Relaxed structures from a DFT study of a Si dangling bond (backed by three Si, a centre of the Pb family) near the interface of nitrided SiO2 on Si(110)

They can include metastable forms and reference structures, such as a clean host or a free molecule. Learned potentials proposed many of the starting structures, and made any amorphous part.

A periodic cell (H3N8O68Si155, net moment 1 μB), relaxed in HSE06:
234
Lattice="10.8886 0 0 0 11.5491 0 -0.726 -0.4287 31.4864" pbc="T T T"
Si 1.331 7.778 0.548
Si 2.539 5.651 0.695
Si 7.74 1.769 0.876
Si 7.967 5.516 0.947
Si 6.681 7.494 0.941
Si 2.816 9.535 0.896
Si 6.541 11.329 0.939
Si 1.258 11.352 0.998
Si 2.357 1.896 1.076
Si 1.083 3.866 1.095
Si 7.969 9.45 1.052
Si 6.506 3.702 1.174
Si 10.787 7.617 2.61
Si 9.32 1.779 2.7
Si 3.832 5.716 2.741
Si 9.356 5.718 2.824
Si 3.796 1.778 2.949
Si 10.605 3.752 2.936
Si 5.305 7.54 2.857
Si 3.966 9.476 2.908
Si 9.368 9.496 2.916
Si 5.22 11.43 2.881
Si 10.733 11.42 2.888
Si 5.106 3.743 2.991
Si 7.979 1.81 4.674
Si 2.49 5.674 4.687
Si 1.139 7.591 4.655
Si 1.15 3.729 4.792
Si 6.616 3.748 4.782
Si 7.98 5.685 4.753
Si 6.616 7.579 4.794
Si 2.513 9.492 4.756
Si 7.976 9.5 4.808
Si 1.156 11.424 4.825
Si 6.628 11.44 4.761
Si 2.494 1.797 4.869
Si 9.321 1.814 6.632
Si 3.872 5.659 6.621
Si 10.681 7.589 6.621
Si 3.901 1.812 6.738
Si 5.256 3.744 6.697
Si 10.683 3.737 6.699
Si 9.329 5.662 6.681
Si 5.233 7.583 6.685
Si 3.88 9.509 6.676
Si 9.318 9.505 6.727
Si 5.253 11.43 6.686
Si 10.67 11.429 6.717
Si 1.159 -0.111 8.621
Si 6.601 -0.118 8.622
Si 2.527 1.81 8.646
Si 7.96 1.81 8.567
Si 1.165 3.733 8.602
Si 6.608 3.741 8.61
Si 2.518 5.662 8.554
Si 7.968 5.666 8.607
Si 1.156 7.586 8.557
Si 6.596 7.581 8.606
Si 2.515 9.513 8.592
Si 7.955 9.505 8.64
Si -0.201 -0.114 10.536
Si 9.329 1.808 10.489
Si -0.198 3.734 10.511
Si 5.235 3.74 10.514
Si 3.87 5.662 10.483
Si 9.332 5.663 10.53
Si -0.196 7.59 10.504
Si 5.229 7.588 10.514
Si 3.871 9.511 10.516
Si 5.237 -0.118 10.553
Si 3.884 1.809 10.567
Si 9.327 9.511 10.554
Si 7.954 1.801 12.4
Si 1.16 3.727 12.428
Si 6.607 3.73 12.413
Si 2.514 5.665 12.405
Si 7.955 5.67 12.448
Si 1.155 7.592 12.439
Si 6.601 7.596 12.423
Si 2.522 9.518 12.444
Si 1.158 -0.112 12.458
Si 6.601 -0.115 12.483
Si 2.527 1.8 12.493
Si 7.966 9.513 12.481
Si 9.283 1.783 14.332
Si -0.274 3.721 14.287
Si 5.225 3.715 14.305
Si 3.922 5.665 14.287
Si 5.259 7.611 14.343
Si 3.913 9.543 14.347
Si -0.218 -0.112 14.365
Si 3.881 1.782 14.435
Si 9.309 5.669 14.379
Si -0.21 7.595 14.373
Si 9.327 9.521 14.41
Si 5.294 -0.116 14.461
Si 1.12 3.741 16.134
Si 2.499 5.632 16.13
Si 6.583 3.701 16.194
Si 1.274 7.616 16.202
Si 6.683 7.637 16.22
Si 2.542 9.575 16.241
Si 1.073 -0.127 16.325
Si 2.414 1.814 16.303
Si 7.938 1.795 16.276
Si 7.912 5.648 16.288
Si 8.072 9.523 16.412
Si 6.61 -0.163 16.468
Si 3.925 5.641 17.948
Si 5.212 7.57 17.992
Si 9.355 1.886 18.112
Si 5.22 3.713 18.075
Si -0.167 3.792 18.061
Si 9.431 5.72 18.064
Si 0.006 7.515 18.136
Si 3.736 1.784 18.232
Si 3.785 9.389 18.225
Si -0.272 -0.058 18.312
Si 5.074 -0.095 18.337
Si 9.477 9.387 18.369
O 0.918 3.973 19.298
O 6.321 4.005 19.299
O 3.196 5.829 19.412
O 2.747 8.912 19.428
O 5.923 7.475 19.467
O 0.7 0.259 19.596
O 9.066 5.943 19.681
N 0.651 7.1 19.749
O 8.618 9.039 19.736
O 5.61 0.402 19.867
N 3.147 1.417 19.888
Si 1.853 8.077 20.518
Si 1.647 1.059 20.624
Si 10.278 6.35 20.718
Si 4.601 1.291 20.829
Si 1.033 3.924 20.92
Si 5.986 4.039 20.891
Si 3.438 5.688 21.009
Si 5.906 7.139 21.04
O 4.939 2.847 21.102
O 0.893 2.352 21.277
N 5.18 5.55 21.305
Si 8.533 8.469 21.258
O 2.495 4.438 21.43
O 1.107 9.24 21.375
O 7.418 7.327 21.498
N -0.236 4.897 21.589
O 7.318 3.563 21.694
N 2.827 7.171 21.67
O 9.826 7.583 21.678
O 1.986 0.116 21.877
O 5.144 8.297 21.882
O 8.283 9.775 22.15
O 4.66 0.667 22.31
O 8.238 0.917 22.315
Si 1.707 10.222 22.502
Si 7.798 2.433 22.778
Si 3.803 8.13 22.766
O 3.079 9.547 23.027
Si 8.041 11.034 23.108
Si 9.995 4.519 23.152
O 9.166 3.115 23.343
O 8.97 5.668 23.642
Si 5.51 0.763 23.685
O 6.477 2.109 23.724
O 0.675 10.412 23.693
O 6.536 11.054 23.717
O 0.458 4.481 24.055
O 4.221 7.578 24.233
O 9.06 10.858 24.339
O 6.734 6.839 24.526
O 4.423 0.671 24.891
Si -0.343 10.607 24.9
Si 8.144 6.152 24.952
Si 5.313 6.989 25.28
Si 0.906 5.169 25.438
O 0.774 6.802 25.42
O 4.78 5.542 25.7
O 9.031 7.281 25.687
O 0.041 0.382 25.752
O 2.372 4.617 25.847
H 7.865 5.015 25.837
O -0.225 9.286 25.833
Si -0.385 7.71 26.158
Si 4.142 -0.064 26.308
O 4.995 10.139 26.326
O -0.252 4.723 26.479
Si 3.805 4.695 26.63
O 5.532 7.748 26.706
O 2.622 11.044 26.716
O 4.647 3.324 26.854
Si -0.436 0.776 27.243
O 8.97 0.129 27.396
Si 5.619 9.176 27.447
O 4.701 0.847 27.506
O -0.457 2.355 27.503
O 7.142 9.656 27.687
O -0.288 7.463 27.755
Si -0.203 3.905 27.852
Si 4.841 2.32 28.11
O 3.537 5.335 28.097
Si 1.904 10.718 28.147
O 0.621 0.129 28.291
O 1.489 9.178 28.411
Si 8.201 10.652 28.377
O 1.244 4.147 28.504
O 9.583 4.518 28.864
O 4.795 9.201 28.87
O 6.199 2.288 28.988
Si 0.68 7.877 28.974
O 9.339 9.728 29.049
O 3.64 2.726 29.091
Si 2.293 5.207 29.136
O 1.728 6.699 29.267
O 2.963 11.037 29.346
O 7.44 -0.001 29.482
O 8.593 2.386 29.827
Si 7.248 1.526 29.989
Si 3.992 9.988 30.057
Si 9.119 3.846 30.256
H 2.717 0.982 30.527
N -0.111 8.026 30.514
Si 3.432 3.112 30.644
Si 9.671 9.341 30.575
N 2.636 4.65 30.722
O 8.062 4.804 31.014
O 4.98 10.851 30.992
O 3.11 9.054 31.055
N 2.635 1.734 31.203
O -0.507 3.551 31.192
H 5.085 7.11 31.218
O 4.875 3.365 31.301
O 8.283 8.937 31.269
O -0.561 10.658 31.266

A periodic cell (H3N8O68Si155, charge -1), relaxed in HSE06:
234
Lattice="10.8886 0 0 0 11.5491 0 -0.726 -0.4287 31.4864" pbc="T T T"
Si 1.333 7.778 0.547
Si 2.541 5.651 0.695
Si 7.741 1.767 0.874
Si 7.973 5.514 0.949
Si 6.687 7.493 0.942
Si 2.819 9.534 0.895
Si 6.541 11.327 0.938
Si 1.262 11.352 0.999
Si 2.363 1.896 1.078
Si 1.086 3.865 1.096
Si 7.974 9.451 1.052
Si 6.508 3.702 1.175
Si 10.791 7.617 2.611
Si 9.322 1.779 2.7
Si 3.834 5.715 2.742
Si 9.359 5.717 2.826
Si 10.61 3.751 2.937
Si 5.309 7.539 2.858
Si 3.969 9.474 2.907
Si 9.37 9.496 2.917
Si 5.224 11.428 2.881
Si 10.737 11.42 2.888
Si 3.8 1.777 2.95
Si 5.11 3.743 2.992
Si 7.983 1.809 4.676
Si 2.494 5.673 4.69
Si 1.142 7.59 4.657
Si 1.153 3.728 4.795
Si 6.619 3.747 4.785
Si 7.985 5.684 4.756
Si 6.619 7.579 4.796
Si 2.518 9.492 4.758
Si 7.981 9.499 4.811
Si 1.159 11.423 4.827
Si 6.631 11.439 4.763
Si 2.498 1.796 4.871
Si 9.323 1.813 6.637
Si 3.875 5.659 6.625
Si 10.685 7.588 6.625
Si 3.904 1.811 6.742
Si 5.261 3.744 6.702
Si 10.687 3.736 6.703
Si 9.332 5.661 6.685
Si 5.237 7.582 6.69
Si 3.883 9.508 6.68
Si 9.321 9.504 6.731
Si 5.258 11.429 6.691
Si 10.674 11.428 6.721
Si 1.162 -0.112 8.626
Si 6.605 -0.118 8.627
Si 7.966 1.809 8.575
Si 1.168 3.732 8.608
Si 6.612 3.74 8.616
Si 2.522 5.661 8.56
Si 7.973 5.665 8.613
Si 1.161 7.585 8.562
Si 6.6 7.58 8.612
Si 2.52 9.512 8.598
Si 7.961 9.504 8.646
Si 2.531 1.809 8.651
Si -0.197 -0.113 10.542
Si 9.331 1.808 10.503
Si -0.193 3.732 10.519
Si 5.241 3.739 10.522
Si 3.875 5.661 10.491
Si 9.337 5.662 10.537
Si -0.19 7.589 10.511
Si 5.234 7.587 10.521
Si 3.876 9.511 10.523
Si 5.243 -0.118 10.561
Si 3.888 1.809 10.572
Si 9.332 9.51 10.56
Si 7.965 1.801 12.423
Si 1.162 3.726 12.439
Si 6.613 3.727 12.422
Si 2.52 5.662 12.415
Si 1.162 7.592 12.447
Si 6.605 7.595 12.431
Si 1.162 -0.113 12.464
Si 6.607 -0.112 12.491
Si 2.532 1.799 12.498
Si 7.96 5.668 12.455
Si 2.53 9.52 12.453
Si 7.97 9.514 12.488
Si -0.268 3.71 14.298
Si 5.24 3.708 14.32
Si 3.927 5.656 14.3
Si 5.258 7.609 14.349
Si -0.212 -0.101 14.368
Si 3.889 1.78 14.439
Si 9.272 1.782 14.372
Si 9.315 5.662 14.385
Si -0.212 7.595 14.375
Si 3.923 9.548 14.358
Si 9.334 9.528 14.414
Si 5.309 -0.111 14.476
Si 2.478 5.618 16.126
Si 1.094 3.731 16.17
Si 6.62 3.666 16.196
Si 1.278 7.617 16.198
Si 6.694 7.638 16.216
Si 2.529 9.589 16.236
Si 1.053 -0.12 16.344
Si 2.408 1.813 16.294
Si 7.91 5.642 16.291
Si 8.037 1.802 16.39
Si 8.073 9.53 16.415
Si 6.645 -0.128 16.472
Si 3.923 5.64 17.925
Si 9.456 5.675 18.045
Si 5.204 7.574 17.975
Si -0.241 3.668 18.072
Si 5.227 3.717 18.057
Si -0.012 7.512 18.116
Si 3.742 1.787 18.219
Si 3.785 9.398 18.21
Si 5.087 -0.091 18.328
Si -0.341 0.053 18.294
Si 9.502 9.426 18.358
Si 9.117 1.9 18.472
O 0.89 3.954 19.282
O 6.299 4.044 19.297
O 3.205 5.831 19.397
O 2.756 8.916 19.426
O 5.899 7.479 19.46
O 0.707 0.274 19.559
O 9.073 5.936 19.66
N 0.651 7.1 19.731
O 8.629 9.048 19.721
O 5.596 0.384 19.875
N 3.147 1.431 19.878
Si 1.849 8.078 20.497
Si 1.639 1.063 20.597
Si 10.279 6.347 20.695
Si 4.595 1.293 20.818
Si 1.025 3.915 20.893
Si 5.98 4.048 20.886
Si 3.433 5.688 20.993
Si 5.898 7.142 21.029
O 4.949 2.844 21.103
Si 8.535 8.469 21.232
O 0.902 2.35 21.287
N 5.171 5.556 21.312
O 2.487 4.441 21.41
O 1.099 9.233 21.364
O 7.412 7.333 21.479
N -0.232 4.9 21.581
O 7.31 3.587 21.703
N 2.821 7.172 21.658
O 9.821 7.575 21.663
O 1.984 0.111 21.85
O 5.143 8.299 21.885
O 8.285 9.767 22.147
O 4.646 0.674 22.308
O 8.236 0.918 22.313
Si 1.702 10.223 22.477
Si 3.793 8.13 22.75
Si 7.797 2.438 22.759
O 3.069 9.545 23.022
Si 9.995 4.519 23.131
Si 8.037 11.032 23.092
O 9.164 3.116 23.335
O 8.975 5.669 23.638
Si 5.511 0.767 23.668
O 6.479 2.11 23.716
O 0.672 10.418 23.677
O 6.533 11.053 23.706
O 0.451 4.476 24.055
O 4.211 7.579 24.227
O 9.052 10.856 24.333
O 6.731 6.841 24.52
O 4.431 0.677 24.889
Si 8.142 6.152 24.939
Si -0.347 10.606 24.878
Si 5.306 6.993 25.265
Si 0.901 5.168 25.429
O 0.771 6.801 25.419
O 0.039 0.377 25.742
O 4.778 5.546 25.698
O 9.025 7.279 25.686
O 2.367 4.618 25.846
H 7.859 5.017 25.827
O -0.226 9.287 25.82
Si -0.39 7.712 26.147
Si 4.148 -0.059 26.299
O 5.004 10.146 26.325
O -0.25 4.725 26.482
Si 3.802 4.698 26.623
O 5.526 7.75 26.697
O 2.629 11.043 26.712
O 4.645 3.327 26.852
Si -0.436 0.771 27.232
O 8.969 0.127 27.393
Si 5.619 9.174 27.44
O 4.699 0.849 27.505
O -0.456 2.349 27.499
O -0.292 7.472 27.748
O 7.144 9.648 27.69
Si -0.202 3.899 27.848
Si 4.841 2.322 28.105
O 3.534 5.334 28.094
Si 1.907 10.716 28.139
O 0.622 0.124 28.281
O 1.494 9.176 28.407
Si 8.201 10.65 28.373
O 1.246 4.136 28.505
O 9.587 4.511 28.864
O 4.794 9.201 28.865
O 6.2 2.29 28.985
Si 0.678 7.877 28.967
O 9.34 9.732 29.049
O 3.643 2.727 29.091
Si 2.291 5.203 29.131
O 1.719 6.693 29.258
O 2.962 11.036 29.344
O 7.437 -0.002 29.476
O 8.594 2.382 29.827
Si 7.246 1.524 29.987
Si 3.992 9.987 30.052
Si 9.123 3.84 30.256
H 2.719 0.986 30.523
N -0.108 8.027 30.51
Si 3.434 3.114 30.644
Si 9.675 9.343 30.573
N 2.637 4.652 30.72
O 8.067 4.8 31.014
O 4.981 10.848 30.989
O 3.111 9.052 31.05
N 2.638 1.735 31.202
O -0.503 3.542 31.191
H 5.095 7.109 31.216
O 4.877 3.369 31.301
O 8.287 8.94 31.268
O -0.556 10.659 31.264

A periodic cell (H8N16O136Si310), relaxed in HSE06:
470
Lattice="10.8886 11.5491 0 -10.8886 11.5491 0 -0.726 -0.4287 31.4864" pbc="T T T"
Si 1.331 7.777 0.548
Si 1.332 19.326 0.548
Si 2.54 5.65 0.696
Si 2.54 17.199 0.696
Si -2.922 5.515 0.948
Si -4.207 7.494 0.942
Si 6.682 7.495 0.942
Si -8.074 9.536 0.896
Si 2.815 9.536 0.896
Si -4.347 11.328 0.939
Si 6.541 11.328 0.939
Si -3.149 13.316 0.876
Si 7.74 13.316 0.876
Si -2.922 17.064 0.948
Si -9.631 11.352 0.997
Si 1.257 11.352 0.997
Si 1.083 3.866 1.095
Si -2.919 9.45 1.052
Si 7.97 9.45 1.052
Si -8.532 13.444 1.075
Si 2.357 13.444 1.075
Si 1.083 15.415 1.095
Si -4.383 15.25 1.175
Si 6.506 15.25 1.175
Si -0.102 7.617 2.611
Si -0.102 19.166 2.611
Si -1.569 1.779 2.701
Si 3.834 5.714 2.742
Si -1.569 13.328 2.701
Si 3.834 17.263 2.742
Si -1.533 5.717 2.825
Si -1.533 17.266 2.825
Si -0.284 3.752 2.937
Si -5.584 7.541 2.858
Si 5.305 7.541 2.858
Si -6.923 9.475 2.908
Si -1.52 9.497 2.916
Si 3.966 9.475 2.908
Si -5.668 11.428 2.881
Si -0.155 11.421 2.887
Si 5.22 11.428 2.881
Si 10.734 11.421 2.887
Si -7.093 13.324 2.948
Si 3.795 13.324 2.948
Si -0.284 15.301 2.937
Si -1.52 21.046 2.916
Si -5.783 15.29 2.991
Si 5.106 15.29 2.991
Si 2.491 5.673 4.687
Si 1.14 7.589 4.655
Si -2.91 13.358 4.676
Si 7.979 13.358 4.676
Si 2.491 17.222 4.687
Si 1.14 19.138 4.655
Si 1.151 3.728 4.792
Si -2.909 5.684 4.753
Si -4.272 7.58 4.794
Si 6.617 7.58 4.794
Si -8.376 9.491 4.756
Si -2.912 9.5 4.808
Si 2.513 9.491 4.756
Si 7.977 9.5 4.808
Si -9.732 11.423 4.825
Si -4.26 11.439 4.762
Si 1.156 11.423 4.825
Si 6.628 11.439 4.762
Si -4.273 15.295 4.782
Si 1.151 15.277 4.792
Si 6.616 15.295 4.782
Si -2.909 17.233 4.753
Si -8.395 13.345 4.869
Si 2.493 13.344 4.869
Si -1.567 1.813 6.634
Si 3.873 5.658 6.621
Si -0.207 7.587 6.62
Si -1.567 13.362 6.634
Si 3.873 17.207 6.621
Si -0.207 19.136 6.62
Si -0.205 3.736 6.698
Si -1.56 5.66 6.681
Si -5.656 7.582 6.685
Si 5.233 7.582 6.685
Si -7.009 9.508 6.676
Si -1.57 9.504 6.727
Si 3.88 9.508 6.676
Si -5.636 11.429 6.687
Si -0.219 11.427 6.718
Si 5.252 11.429 6.687
Si 10.67 11.427 6.718
Si -6.988 13.361 6.738
Si 3.901 13.361 6.738
Si -5.633 15.292 6.698
Si -0.205 15.285 6.698
Si 5.256 15.293 6.698
Si -1.56 17.209 6.681
Si -1.57 21.053 6.727
Si 1.165 3.732 8.602
Si -2.921 5.664 8.607
Si 2.518 5.66 8.555
Si -4.293 7.58 8.606
Si 1.157 7.585 8.556
Si 6.596 7.58 8.606
Si -8.373 9.511 8.592
Si -2.933 9.503 8.639
Si 2.516 9.511 8.592
Si 7.956 9.503 8.639
Si -9.729 11.437 8.621
Si -4.287 11.43 8.621
Si 1.16 11.437 8.621
Si 6.601 11.43 8.621
Si -8.361 13.357 8.646
Si -2.928 13.358 8.57
Si 2.527 13.357 8.646
Si 7.96 13.358 8.57
Si -4.28 15.29 8.61
Si 1.165 15.281 8.602
Si 6.608 15.289 8.61
Si -2.921 17.213 8.607
Si 2.518 17.209 8.555
Si 1.157 19.134 8.556
Si -1.559 1.807 10.494
Si -0.198 3.732 10.51
Si -1.556 5.663 10.53
Si 3.871 5.661 10.484
Si -5.659 7.585 10.514
Si -0.196 7.588 10.503
Si 5.23 7.585 10.514
Si -7.016 9.509 10.516
Si 3.872 9.509 10.516
Si -11.09 11.433 10.534
Si -0.202 11.433 10.534
Si -1.559 13.356 10.494
Si -5.652 15.287 10.515
Si -0.198 15.281 10.51
Si 5.236 15.287 10.515
Si -1.556 17.212 10.53
Si 3.871 17.21 10.484
Si -0.196 19.137 10.503
Si -1.562 9.509 10.553
Si -5.651 11.428 10.553
Si 5.238 11.428 10.553
Si -7.003 13.357 10.565
Si 3.885 13.357 10.565
Si -1.562 21.058 10.553
Si 1.161 3.726 12.425
Si -2.933 5.669 12.449
Si 2.514 5.664 12.406
Si -4.289 7.594 12.425
Si 1.155 7.591 12.439
Si 6.599 7.594 12.425
Si -8.365 9.515 12.443
Si 2.523 9.515 12.443
Si -2.934 13.349 12.406
Si 7.955 13.349 12.406
Si -4.281 15.278 12.415
Si 1.161 15.275 12.425
Si 6.608 15.278 12.415
Si -2.933 17.218 12.449
Si 2.514 17.213 12.406
Si 1.155 19.14 12.439
Si -2.923 9.51 12.48
Si 7.965 9.51 12.48
Si -9.729 11.435 12.454
Si -4.287 11.432 12.483
Si 1.16 11.435 12.454
Si 6.602 11.432 12.483
Si -8.361 13.347 12.49
Si 2.527 13.347 12.49
Si -1.602 1.781 14.336
Si -0.27 3.72 14.284
Si 3.918 5.663 14.291
Si -5.632 7.609 14.345
Si 5.257 7.609 14.345
Si -6.977 9.542 14.348
Si 3.912 9.542 14.348
Si -1.602 13.33 14.336
Si -5.663 15.264 14.306
Si -0.27 15.269 14.284
Si 5.225 15.264 14.306
Si 3.918 17.212 14.291
Si -1.579 5.666 14.379
Si -0.21 7.593 14.372
Si -1.561 9.52 14.409
Si -11.104 11.434 14.359
Si -0.215 11.434 14.359
Si -7.005 13.33 14.431
Si 3.884 13.33 14.431
Si -1.578 17.215 14.379
Si -0.21 19.142 14.372
Si -1.561 21.069 14.409
Si -5.596 11.432 14.46
Si 5.293 11.432 14.46
Si 1.115 3.735 16.137
Si 2.493 5.627 16.134
Si 1.115 15.284 16.137
Si 2.493 17.176 16.134
Si -4.205 7.636 16.22
Si 1.273 7.614 16.201
Si 6.684 7.636 16.22
Si -8.348 9.574 16.241
Si 2.541 9.574 16.241
Si -4.304 15.247 16.193
Si 6.584 15.247 16.193
Si 1.273 19.163 16.201
Si -2.976 5.647 16.288
Si -9.812 11.42 16.318
Si 1.076 11.42 16.318
Si -2.945 13.344 16.274
Si 7.944 13.344 16.274
Si -8.471 13.362 16.297
Si 2.418 13.362 16.297
Si -2.976 17.196 16.288
Si -2.816 9.522 16.411
Si 8.072 9.522 16.411
Si -4.278 11.387 16.465
Si 6.611 11.387 16.465
Si 3.922 5.642 17.947
Si 3.922 17.191 17.947
Si -5.678 7.57 17.991
Si 5.211 7.57 17.991
Si -0.168 3.781 18.062
Si -1.454 5.715 18.062
Si 0.005 7.513 18.134
Si -5.67 15.264 18.074
Si -0.168 15.33 18.062
Si 5.219 15.264 18.074
Si -1.454 17.264 18.062
Si 0.005 19.062 18.134
Si -1.571 1.881 18.168
Si -7.103 9.39 18.224
Si 3.786 9.39 18.224
Si -7.152 13.334 18.229
Si 3.736 13.334 18.229
Si -1.571 13.43 18.168
Si -0.264 -0.055 18.299
Si -5.814 11.455 18.336
Si -0.264 11.494 18.299
Si 5.074 11.455 18.336
Si -1.406 9.389 18.366
Si -1.406 20.938 18.366
O 0.919 3.978 19.297
O 0.919 15.527 19.297
O -4.574 15.563 19.301
O 6.314 15.563 19.301
H -2.436 1.947 19.379
O 3.198 5.829 19.413
O -8.141 8.911 19.428
O 2.747 8.911 19.428
H -2.436 13.496 19.379
O 3.198 17.378 19.413
O -4.972 7.477 19.468
O 5.917 7.477 19.468
O -10.189 11.809 19.592
O 0.699 11.809 19.592
O -1.822 5.941 19.678
N 0.651 7.101 19.748
O -2.266 9.044 19.734
O -1.822 17.49 19.678
N 0.651 18.65 19.748
O -2.266 20.593 19.734
O -5.279 11.954 19.866
O 5.609 11.954 19.866
N -7.742 12.966 19.886
N 3.146 12.966 19.886
Si 1.852 8.079 20.518
Si 1.852 19.628 20.518
Si -9.243 12.608 20.621
Si 1.646 12.608 20.621
Si -0.611 6.35 20.716
Si -0.611 17.899 20.716
Si -6.289 12.842 20.827
Si 4.6 12.842 20.827
Si 1.033 3.925 20.918
Si 1.033 15.474 20.918
Si -4.906 15.592 20.894
Si 5.982 15.592 20.894
Si 3.437 5.689 21.011
Si -4.985 7.142 21.04
Si 5.904 7.142 21.04
Si 3.437 17.238 21.011
O -5.953 14.399 21.101
O 4.936 14.399 21.101
O 0.891 2.353 21.272
N -5.71 5.553 21.309
Si -2.355 8.472 21.255
O 0.891 13.902 21.272
N -5.71 17.102 21.309
Si -2.355 20.021 21.255
O 2.494 4.44 21.432
O 1.106 9.243 21.373
O 2.494 15.989 21.432
O 1.106 20.792 21.373
O -3.472 7.331 21.494
O -3.472 18.88 21.494
N -0.236 4.898 21.589
N -0.236 16.447 21.589
O -3.576 3.566 21.697
N 2.825 7.173 21.671
O -1.063 7.584 21.676
O -3.576 15.115 21.697
N 2.825 18.722 21.671
O -1.064 19.133 21.676
O -5.746 8.3 21.883
O 5.142 8.3 21.883
O -8.903 11.666 21.875
O 1.986 11.666 21.875
O -2.606 9.778 22.148
O 8.283 9.778 22.148
O -6.23 12.218 22.309
O 4.659 12.218 22.309
O -2.653 12.469 22.318
O 8.236 12.469 22.318
Si -9.184 10.224 22.5
Si 1.705 10.224 22.5
Si -3.094 2.436 22.781
Si -7.088 8.132 22.767
Si 3.801 8.132 22.767
Si -3.094 13.985 22.781
O -7.812 9.549 23.028
O 3.076 9.549 23.028
Si -2.849 11.035 23.108
Si 8.039 11.035 23.108
Si -0.895 4.521 23.152
Si -0.895 16.07 23.152
O -1.726 3.117 23.344
O -1.726 14.666 23.344
O -1.919 5.67 23.641
O -1.919 17.219 23.641
O -10.218 10.415 23.69
O 0.671 10.415 23.69
O -4.354 11.054 23.716
O 6.534 11.054 23.716
Si -5.381 12.312 23.684
Si 5.508 12.312 23.684
O -4.414 13.659 23.726
O 6.474 13.659 23.726
O 0.457 4.481 24.055
O 0.457 16.03 24.055
O -6.669 7.579 24.233
O 4.219 7.579 24.233
O -1.831 10.857 24.34
O 9.057 10.857 24.34
O -4.156 6.84 24.525
O -4.156 18.389 24.525
Si -0.345 10.608 24.898
O -6.468 12.219 24.89
O 4.421 12.219 24.89
Si -0.344 22.157 24.898
Si -2.745 6.154 24.951
Si -2.746 17.703 24.951
Si -5.577 6.99 25.28
Si 5.311 6.99 25.28
Si 0.905 5.169 25.438
O 0.773 6.802 25.42
Si 0.905 16.718 25.438
O 0.773 18.351 25.42
O -6.11 5.543 25.699
O 4.779 5.543 25.699
O -1.858 7.282 25.687
O -1.858 18.831 25.687
O 0.04 0.383 25.751
O 2.371 4.617 25.846
H -3.024 5.016 25.835
O -0.225 9.287 25.831
O 0.04 11.932 25.751
O 2.371 16.166 25.846
H -3.024 16.565 25.835
O -0.225 20.836 25.831
Si -0.385 7.71 26.157
Si -0.385 19.259 26.157
O -5.894 10.14 26.325
O 4.995 10.14 26.325
Si -6.748 11.486 26.308
Si 4.141 11.486 26.308
O -0.253 4.724 26.479
O -0.253 16.273 26.479
Si 3.804 4.695 26.63
Si 3.804 16.244 26.63
O -5.358 7.749 26.705
O 5.531 7.749 26.705
O -8.267 11.044 26.716
O 2.622 11.044 26.716
O -6.241 14.874 26.853
O 4.648 14.874 26.853
Si -0.437 0.776 27.243
Si -0.437 12.325 27.243
Si -5.271 9.176 27.446
Si 5.618 9.176 27.446
O -1.919 11.678 27.396
O 8.97 11.678 27.396
O -0.458 2.355 27.503
O -6.189 12.397 27.505
O 4.7 12.397 27.505
O -0.458 13.904 27.503
O -3.748 9.656 27.687
O 7.141 9.656 27.687
O -0.288 7.464 27.754
O -0.288 19.013 27.754
Si -0.204 3.905 27.853
Si -0.204 15.454 27.853
O 3.536 5.335 28.097
Si -8.986 10.718 28.148
Si 1.903 10.718 28.148
Si -6.047 13.87 28.109
Si 4.842 13.87 28.109
O 3.536 16.884 28.097
O -10.268 11.678 28.291
O 0.621 11.678 28.291
O -9.4 9.178 28.411
O 1.489 9.178 28.411
Si -2.688 10.651 28.377
Si 8.201 10.651 28.377
O 1.244 4.147 28.504
O 1.244 15.696 28.504
O -1.306 4.517 28.864
O -6.095 9.202 28.869
O 4.794 9.201 28.869
O -1.306 16.066 28.864
Si 0.68 7.877 28.974
O -1.551 9.727 29.048
O -4.689 13.837 28.988
O 6.199 13.837 28.988
Si 0.68 19.426 28.974
O -1.551 21.276 29.048
Si 2.293 5.207 29.135
O -7.248 14.276 29.09
O 3.64 14.276 29.09
Si 2.293 16.756 29.135
O 1.727 6.699 29.267
O -7.926 11.037 29.347
O 2.962 11.037 29.347
O 1.727 18.248 29.267
O -3.449 11.547 29.482
O 7.44 11.547 29.482
O -2.295 2.386 29.828
O -2.295 13.935 29.828
Si -3.641 13.074 29.989
Si 7.248 13.074 29.989
Si -6.897 9.987 30.057
Si 3.991 9.987 30.057
Si -1.77 3.846 30.257
Si -1.77 15.395 30.257
N -0.111 8.025 30.514
H -8.171 12.532 30.525
H 2.717 12.533 30.525
N -0.111 19.574 30.514
Si -1.218 9.34 30.574
Si -7.457 14.661 30.644
Si 3.432 14.661 30.644
Si -1.218 20.89 30.574
N 2.635 4.65 30.722
N 2.635 16.199 30.722
O -2.828 4.803 31.014
O -5.908 10.849 30.993
O 4.98 10.849 30.993
O -2.828 16.352 31.014
O -7.779 9.054 31.054
O 3.109 9.054 31.054
O -0.506 3.553 31.193
H -5.802 7.11 31.218
H 5.087 7.11 31.218
N -8.255 13.283 31.202
N 2.634 13.283 31.202
O -0.507 15.102 31.193
O -2.605 8.937 31.269
O -0.562 10.657 31.265
O -6.014 14.914 31.302
O 4.875 14.914 31.302
O -2.606 20.486 31.269
O -0.562 22.206 31.265
